Relaxed structures from a DFT study of Ti(N(CH3)2)(NH2) adsorbed on N/Ti-terminated TiN(100)

They can include metastable forms and reference structures, such as a clean host or a free molecule. Learned potentials proposed many of the starting structures, and made any amorphous part.

A slab (C2H8N50Ti49), relaxed in rev-vdW-DF2 with the first 48 atoms held:
109
Lattice="10.7848 0 0 -4.148 9.9552 0 0 0 22.5" pbc="T T F"
N 0.01 0 6
Ti 2.084 0.415 6
N 4.158 0.83 6
Ti 6.232 1.244 6
N 8.306 1.659 6
Ti -0.405 2.074 6
N 1.669 2.489 6
Ti 3.743 2.904 6
N 5.817 3.318 6
Ti 7.891 3.733 6
N -0.82 4.148 6
Ti 1.254 4.563 6
N 3.328 4.978 6
Ti 5.402 5.392 6
N 7.476 5.807 6
Ti -1.234 6.222 6
N 0.84 6.637 6
Ti 2.914 7.052 6
N 4.988 7.466 6
Ti 7.062 7.881 6
N -1.649 8.296 6
Ti 0.425 8.711 6
N 2.499 9.126 6
Ti 4.573 9.54 6
Ti 0.01 0 8.115
N 2.084 0.415 8.115
Ti 4.158 0.83 8.115
N 6.232 1.244 8.115
Ti 8.306 1.659 8.115
N -0.405 2.074 8.115
Ti 1.669 2.489 8.115
N 3.743 2.904 8.115
Ti 5.817 3.318 8.115
N 7.891 3.733 8.115
Ti -0.82 4.148 8.115
N 1.254 4.563 8.115
Ti 3.328 4.978 8.115
N 5.402 5.392 8.115
Ti 7.476 5.807 8.115
N -1.234 6.222 8.115
Ti 0.84 6.637 8.115
N 2.914 7.052 8.115
Ti 4.988 7.466 8.115
N 7.062 7.881 8.115
Ti -1.649 8.296 8.115
N 0.425 8.711 8.115
Ti 2.499 9.126 8.115
N 4.573 9.54 8.115
N 0.01 0 10.239
Ti 2.092 0.441 10.232
N 4.157 0.831 10.25
Ti 6.208 1.264 10.233
N 8.307 1.66 10.239
Ti -0.381 2.082 10.225
N 5.815 3.317 10.244
Ti 7.867 3.727 10.229
N -0.82 4.148 10.241
Ti 1.277 4.541 10.234
N 3.328 4.976 10.25
Ti 5.393 5.368 10.23
N 7.476 5.807 10.237
Ti -1.23 6.219 10.21
N 0.838 6.632 10.241
Ti 2.912 7.041 10.217
N 4.988 7.465 10.237
Ti 7.063 7.88 10.21
N -1.65 8.298 10.24
Ti 0.424 8.72 10.218
N 2.499 9.129 10.238
Ti 4.568 9.545 10.209
N 1.673 2.491 10.252
Ti 3.745 2.904 10.313
Ti 8.322 1.644 12.227
Ti -0.836 4.162 12.227
Ti 7.479 5.825 12.229
Ti 0.824 6.641 12.232
Ti 5 7.482 12.224
Ti -1.663 8.282 12.23
Ti 2.514 9.119 12.226
Ti -4.142 9.939 12.227
Ti 4.168 0.741 12.299
Ti 5.908 3.336 12.349
Ti 3.31 5.064 12.299
N 2.071 0.388 12.372
N 6.251 1.226 12.353
N -0.426 2.067 12.382
Ti 1.583 2.474 12.366
N 3.754 2.906 12.364
N 7.913 3.74 12.392
N 1.235 4.582 12.372
N 5.415 5.419 12.353
N -1.236 6.225 12.382
N 2.914 7.063 12.395
N 7.059 7.881 12.386
N 0.425 8.699 12.396
N 4.573 9.539 12.382
Ti 3.789 2.911 14.24
N 1.826 2.523 14.613
N 5.769 3.31 14.675
H 6.302 1.271 14.908
H 5.493 5.4 14.902
H 1.547 1.625 15.021
H 7.673 2.42 15.04
H 1.23 3.254 15.015
H 7.195 4.853 15.042
C 6.597 2.261 15.279
C 6.138 4.595 15.277
H 6.512 2.268 16.384
H 6.057 4.559 16.382

A slab (C2H8N50Ti49, net moment 0.4 μB), relaxed in rev-vdW-DF2 with the first 48 atoms held:
109
Lattice="10.7848 0 0 -4.148 9.9552 0 0 0 22.5" pbc="T T F"
N 0.01 0 6
Ti 2.084 0.415 6
N 4.158 0.83 6
Ti 6.232 1.244 6
N 8.306 1.659 6
Ti -0.405 2.074 6
N 1.669 2.489 6
Ti 3.743 2.904 6
N 5.817 3.318 6
Ti 7.891 3.733 6
N -0.82 4.148 6
Ti 1.254 4.563 6
N 3.328 4.978 6
Ti 5.402 5.392 6
N 7.476 5.807 6
Ti -1.234 6.222 6
N 0.84 6.637 6
Ti 2.914 7.052 6
N 4.988 7.466 6
Ti 7.062 7.881 6
N -1.649 8.296 6
Ti 0.425 8.711 6
N 2.499 9.126 6
Ti 4.573 9.54 6
Ti 0.01 0 8.115
N 2.084 0.415 8.115
Ti 4.158 0.83 8.115
N 6.232 1.244 8.115
Ti 8.306 1.659 8.115
N -0.405 2.074 8.115
Ti 1.669 2.489 8.115
N 3.743 2.904 8.115
Ti 5.817 3.318 8.115
N 7.891 3.733 8.115
Ti -0.82 4.148 8.115
N 1.254 4.563 8.115
Ti 3.328 4.978 8.115
N 5.402 5.392 8.115
Ti 7.476 5.807 8.115
N -1.234 6.222 8.115
Ti 0.84 6.637 8.115
N 2.914 7.052 8.115
Ti 4.988 7.466 8.115
N 7.062 7.881 8.115
Ti -1.649 8.296 8.115
N 0.425 8.711 8.115
Ti 2.499 9.126 8.115
N 4.573 9.54 8.115
N 0.011 -0.001 10.25
Ti 6.227 1.248 10.212
N 8.308 1.659 10.236
Ti -0.388 2.043 10.23
Ti 3.744 2.902 10.214
N 5.82 3.32 10.234
Ti 7.894 3.725 10.208
N -0.819 4.148 10.242
Ti 1.259 4.56 10.214
N 3.329 4.981 10.233
Ti 5.401 5.389 10.207
N 7.476 5.809 10.238
Ti -1.235 6.253 10.231
N 0.838 6.639 10.235
Ti 2.904 7.051 10.207
N 4.989 7.467 10.24
Ti 7.081 7.914 10.245
N -1.651 8.296 10.241
Ti 0.39 8.716 10.232
N 2.498 9.126 10.24
Ti 4.601 9.551 10.227
N 4.151 0.829 10.26
N 1.671 2.482 10.258
Ti 2.071 0.39 10.352
Ti 8.286 1.675 12.223
Ti 5.822 3.337 12.227
Ti -0.83 4.151 12.226
Ti 3.346 4.988 12.226
Ti 7.459 5.788 12.224
Ti 0.867 6.624 12.226
Ti 4.976 7.447 12.224
Ti 2.505 9.118 12.222
Ti 4.229 0.884 12.284
Ti 1.686 2.578 12.27
Ti -1.616 8.195 12.341
N 2.087 0.399 12.45
N 6.234 1.253 12.39
N -0.409 2.093 12.366
N 3.758 2.928 12.364
N 7.893 3.734 12.382
N 1.264 4.566 12.387
N 5.404 5.395 12.384
N -1.224 6.183 12.377
N 2.914 7.055 12.383
N 7.036 7.845 12.368
N 0.443 8.709 12.361
N 4.541 9.534 12.377
Ti 6.556 9.952 12.357
Ti 1.966 0.082 14.335
N 0.015 0.322 14.62
H -0.389 1.26 14.737
N -1.522 8.175 14.671
H 7.299 7.404 14.847
H 0.203 6.956 14.949
H 0.514 8.719 14.917
H -2.188 6.182 14.992
C -2.477 7.225 15.246
H 6.118 9.618 15.195
C -0.197 7.951 15.252
H -2.509 7.295 16.351
H -0.236 7.955 16.358
